Relaxed structures: Si0.59375Ge0.40625/Si0.875Ge0.125 on Si0.875Ge0.125(001)

Each layer is strained to the substrate's lattice, and an alloy is one quasirandom cell.

A superlattice of the two layers (Ge23Si73), relaxed in r2SCAN:
96
Lattice="7.7202 0 0 0 7.7202 0 0 0 33.0246" pbc="T T T"
Ge 7.718 0.002 0.706
Ge 0 3.858 0.699
Si 3.859 3.889 0.717
Ge 3.863 7.687 0.738
Si 1.921 0.001 2.121
Si 1.952 3.861 2.088
Si 5.769 3.885 2.08
Si 5.799 7.696 2.123
Si 1.91 5.782 3.444
Si 1.935 1.94 3.459
Ge 5.784 1.945 3.482
Si 5.812 5.776 3.469
Si 0.036 1.964 4.842
Si 0.013 5.755 4.821
Ge 3.848 5.786 4.848
Si 3.823 1.937 4.86
Si 3.842 0.027 6.215
Si 3.821 3.835 6.236
Si 0.04 3.866 6.218
Ge 0.015 7.713 6.194
Ge 5.762 0.005 7.605
Si 1.928 3.859 7.631
Ge 5.793 3.855 7.576
Ge 1.956 0.001 7.66
Ge 5.811 1.94 9.05
Si 1.911 1.964 9.027
Si 1.962 5.756 9.02
Ge 5.753 5.78 9.042
Si 0.032 1.937 10.419
Ge 0.035 5.786 10.412
Si 3.823 5.754 10.444
Ge 3.827 1.967 10.45
Ge 0.02 0.029 11.839
Ge 0.013 3.835 11.85
Ge 3.841 7.69 11.845
Si 3.846 3.888 11.863
Si 5.77 3.88 13.209
Si 5.793 7.702 13.214
Si 1.928 0.005 13.268
Si 1.95 3.858 13.252
Si 1.94 1.934 14.621
Ge 5.78 1.931 14.6
Si 1.906 5.788 14.595
Si 5.814 5.791 14.572
Si 0.019 1.933 15.982
Si 3.841 1.928 16.003
Ge 3.866 5.793 15.967
Si 7.715 5.787 15.957
Si 7.718 3.868 17.326
Si 0.001 7.712 17.322
Si 3.86 0.018 17.364
Si 3.863 3.843 17.357
Si 5.801 0 18.698
Si 1.922 3.868 18.687
Si 5.799 3.86 18.7
Si 1.92 7.712 18.697
Si 1.9 1.936 20.026
Si 5.821 1.93 20.049
Si 1.93 5.784 20.058
Si 5.791 5.79 20.061
Si 0.012 1.934 21.418
Ge 3.85 1.933 21.409
Si 0.003 5.785 21.413
Si 3.857 5.785 21.421
Si 0.005 3.863 22.779
Si 3.856 3.879 22.804
Si 0.03 7.716 22.757
Si 3.831 7.7 22.782
Ge 5.797 0.017 24.131
Si 5.798 3.843 24.135
Si 1.923 3.867 24.155
Si 1.923 7.712 24.154
Si 1.906 1.93 25.497
Si 5.815 1.954 25.518
Si 1.926 5.79 25.526
Ge 5.794 5.763 25.55
Si 0.006 1.933 26.888
Ge 3.856 1.934 26.887
Si 0.03 5.788 26.913
Si 3.83 5.786 26.912
Si 0.005 0.001 28.254
Si 0.011 3.859 28.255
Si 3.85 3.88 28.281
Si 3.856 7.701 28.272
Si 1.928 -0.001 29.623
Si 1.923 3.86 29.629
Si 5.798 3.868 29.609
Si 5.793 7.711 29.614
Si 1.912 1.929 30.972
Si 5.808 1.932 30.952
Si 1.927 5.79 30.983
Si 5.793 5.787 30.983
Si 7.714 1.928 32.319
Si 0.002 5.792 32.329
Si 3.858 5.769 32.339
Ge 3.867 1.95 32.35
